Relaxed structures from a DFT study of the etch step (*O)2SiF(OH) + HF(g) + HF(g) → (*O)SiF2(OH) + *OH + HF(g) (HF breaking the Si-O back bond, with a second HF as the proton's relay) on amorphous SiO2 with 4.1 OH per nm²

They can include metastable forms and reference structures, such as a clean host or a free molecule. Learned potentials proposed many of the starting structures, and made any amorphous part.

A slab (F2H12O59Si29), relaxed in r2SCAN+rVV10 with the first 34 atoms held:
102
Lattice="12.0481 0 0 -0.1842 12.0409 0 0 0 25" pbc="T T F"
H 6.495 8.504 6
H 1.397 2.37 6.221
H 5.891 4.253 6.189
H 11.44 11.547 6.235
O 0.269 11.591 6.618
O 0.771 2.226 6.933
O 8.161 3.645 7.092
H 10.633 4.226 7.212
Si 6.606 3.958 7.436
Si 6.571 8.685 7.449
Si 0.771 0.764 7.654
O 7.192 10.182 7.744
H 2.94 4.14 7.884
Si 9.444 3.98 8.027
O 5.941 2.668 8.148
O 7.549 7.546 8.092
O 5.076 8.57 8.086
O 2.237 0.405 8.21
O 6.488 5.182 8.481
O 9.145 0.083 8.704
O 11.695 0.874 8.784
O 9.067 5.368 8.81
O 3.884 10.753 8.875
O 9.703 2.679 8.951
Si 7.654 6.183 8.968
Si 7.948 10.878 9.001
Si 3.326 0.06 9.347
Si 10.2 1.178 9.301
Si 4.285 9.267 9.312
O 8.806 9.659 9.647
O 2.968 8.441 9.835
O 6.863 11.426 10.101
O 5.329 9.28 10.562
O 2.308 11.819 10.685
Si 3.012 4.302 9.334
O 3.014 5.897 9.474
O 4.472 1.164 9.66
Si 5.363 2.515 9.669
O 4.383 3.747 9.989
O 1.802 3.611 10.162
O 7.281 6.444 10.518
Si 2.841 7.026 10.586
O 6.518 2.623 10.825
O 10.325 1.079 10.901
Si 9.203 9.453 11.211
O 1.4 6.8 11.293
O 11.708 3.267 11.52
O 10.695 9.953 11.492
O 4.129 7.041 11.591
Si 1.273 3.326 11.67
O 8.99 7.932 11.7
Si 7.107 11.46 11.714
O 9.037 3.158 11.794
Si 10.453 2.341 11.918
Si 7.631 7.096 11.944
Si 4.946 8.42 11.917
Si 7.606 2.416 12.013
Si 1.992 0.296 12.129
O 7.932 0.845 12.077
O 8.189 10.342 12.09
O 1.934 1.93 12.209
O 0.315 11.792 12.319
O 6.395 8.008 12.512
O 1.625 4.588 12.656
O 5.869 11.267 12.737
Si 1.133 6.145 12.765
Si 11.448 10.56 12.786
O 3.956 9.277 12.853
O 7.82 5.96 13.083
O 11.663 6.235 13.345
O 0.298 9.331 13.323
O 2.735 11.642 13.267
O 10.755 1.799 13.395
O 7.137 2.774 13.541
O 1.961 7.167 13.735
O 10.407 11.191 13.875
Si 3.357 10.307 13.956
H 5.819 4.301 14.138
Si 1.196 8.469 14.372
Si 5.966 11.26 14.393
Si 10.362 0.663 14.472
Si 7.25 5.905 14.587
O 9.713 7.516 14.599
O 5.882 5.066 14.723
O 8.821 0.971 14.845
Si 11.133 6.745 14.825
H 7.08 9.392 14.834
O 6.279 0.727 14.92
Si 7.453 1.825 14.877
O 2.299 9.514 14.899
O 7.181 10.345 14.934
O 4.55 10.728 14.936
H 9.609 8.34 15.082
F 6.946 7.326 15.209
O 0.154 7.835 15.436
F 8.34 5.244 15.52
O 11.341 0.897 15.734
O 11.072 5.511 15.852
H 10.24 5.046 15.961
O 7.451 2.736 16.198
H 6.849 3.483 16.252
H 11.338 0.279 16.465
